Relaxed crystal structures

Sc2Ti3B10 (P6/mmm), relaxed in r2SCAN:
{"group": "P6/mmm", "cell": {"a": 3.065, "c": 16.766}, "sites": [["Ti", "1a", 0, 0, 0], ["Ti", "2e", 0, 0, 0.191], ["Sc", "2e", 0, 0, 0.3943], ["B", "4h", "1/3", "2/3", 0.0957], ["B", "4h", "1/3", "2/3", 0.287], ["B", "2d", "1/3", "2/3", 0.5]]}

ScTi2B6 (P6/mmm), relaxed in r2SCAN:
{"group": "P6/mmm", "cell": {"a": 3.055, "c": 20.017}, "sites": [["Ti", "1a", 0, 0, 0], ["Sc", "2e", 0, 0, 0.1696], ["Ti", "2e", 0, 0, 0.3397], ["Ti", "1b", 0, 0, 0.5], ["B", "4h", "1/3", "2/3", 0.0801], ["B", "4h", "1/3", "2/3", 0.2593], ["B", "4h", "1/3", "2/3", 0.4197]]}

ScTiB4 (P6/mmm), relaxed in r2SCAN:
{"group": "P6/mmm", "cell": {"a": 3.076, "c": 13.534}, "sites": [["Ti", "2e", 0, 0, 0.1175], ["Sc", "2e", 0, 0, 0.3691], ["B", "2c", "1/3", "2/3", 0], ["B", "4h", "1/3", "2/3", 0.2366], ["B", "2d", "1/3", "2/3", 0.5]]}

ScMg7N2 (P-3m1), relaxed in PBEsol:
{"group": "P-3m1", "cell": {"a": 3.188, "c": 20.422}, "sites": [["Sc", "1a", 0, 0, 0], ["N", "2d", "1/3", "2/3", 0.0628], ["Mg", "2d", "2/3", "1/3", 0.1133], ["Mg", "2c", 0, 0, 0.2492], ["Mg", "2d", "2/3", "1/3", 0.3745], ["Mg", "1b", 0, 0, 0.5]]}

Sc2Mg14N3 (P-3m1), relaxed in PBEsol:
{"group": "P-3m1", "cell": {"a": 3.179, "c": 41.106}, "sites": [["N", "1a", 0, 0, 0], ["Sc", "2d", "1/3", "2/3", 0.0313], ["N", "2d", "2/3", "1/3", 0.0625], ["Mg", "2c", 0, 0, 0.0876], ["Mg", "2d", "1/3", "2/3", 0.1556], ["Mg", "2d", "2/3", "1/3", 0.2185], ["Mg", "2d", "1/3", "2/3", 0.2808], ["Mg", "2d", "2/3", "1/3", 0.3434], ["Mg", "2d", "1/3", "2/3", 0.4059], ["Mg", "2d", "2/3", "1/3", 0.4686]]}

Sc2Mg12N3 (P-3m1), relaxed in PBEsol:
{"group": "P-3m1", "cell": {"a": 3.179, "c": 35.94}, "sites": [["N", "1a", 0, 0, 0], ["Sc", "2d", "1/3", "2/3", 0.0358], ["N", "2d", "2/3", "1/3", 0.0715], ["Mg", "2c", 0, 0, 0.1002], ["Mg", "2d", "1/3", "2/3", 0.1778], ["Mg", "2d", "2/3", "1/3", 0.2499], ["Mg", "2d", "1/3", "2/3", 0.3212], ["Mg", "2d", "2/3", "1/3", 0.3927], ["Mg", "2d", "1/3", "2/3", 0.4642]]}

Sc2TiB4N (R-3m), relaxed in PBEsol:
{"group": "R-3m", "cell": {"a": 3.078, "c": 28.007}, "sites": [["N", "3a", 0, 0, 0], ["Ti", "3b", 0, 0, 0.5], ["Sc", "6c", 0, 0, 0.3786], ["B", "6c", 0, 0, 0.111], ["B", "6c", 0, 0, 0.2233]]}

Sc2Mg12N3 (R-3m), relaxed in PBEsol:
{"group": "R-3m", "cell": {"a": 3.177, "c": 107.969}, "sites": [["N", "3a", 0, 0, 0], ["Sc", "6c", 0, 0, 0.3214], ["N", "6c", 0, 0, 0.3571], ["Mg", "6c", 0, 0, 0.0334], ["Mg", "6c", 0, 0, 0.2742], ["Mg", "6c", 0, 0, 0.0832], ["Mg", "6c", 0, 0, 0.2263], ["Mg", "6c", 0, 0, 0.1308], ["Mg", "6c", 0, 0, 0.1786]]}

Sc2Mg12N3 (R-3m), relaxed in r2SCAN:
{"group": "R-3m", "cell": {"a": 3.186, "c": 108.272}, "sites": [["N", "3a", 0, 0, 0], ["Sc", "6c", 0, 0, 0.3213], ["N", "6c", 0, 0, 0.3573], ["Mg", "6c", 0, 0, 0.0335], ["Mg", "6c", 0, 0, 0.2738], ["Mg", "6c", 0, 0, 0.0835], ["Mg", "6c", 0, 0, 0.2261], ["Mg", "6c", 0, 0, 0.1309], ["Mg", "6c", 0, 0, 0.1786]]}

Sc2Mg12N3 (P3m1), relaxed in r2SCAN:
{"group": "P3m1", "cell": {"a": 3.192, "c": 36.034}, "sites": [["Sc", "1a", 0, 0, 0], ["N", "1b", "1/3", "2/3", 0.0303], ["Sc", "1c", "2/3", "1/3", 0.0713], ["N", "1a", 0, 0, 0.1033], ["Mg", "1b", "1/3", "2/3", 0.1369], ["Mg", "1a", 0, 0, 0.2185], ["N", "1b", "1/3", "2/3", 0.2482], ["Mg", "1c", "2/3", "1/3", 0.276], ["Mg", "1b", "1/3", "2/3", 0.3528], ["Mg", "1c", "2/3", "1/3", 0.4247], ["Mg", "1b", "1/3", "2/3", 0.4961], ["Mg", "1c", "2/3", "1/3", 0.5675], ["Mg", "1b", "1/3", "2/3", 0.6388], ["Mg", "1c", "2/3", "1/3", 0.7101], ["Mg", "1b", "1/3", "2/3", 0.7815], ["Mg", "1c", "2/3", "1/3", 0.8527], ["Mg", "1b", "1/3", "2/3", 0.9245]]}
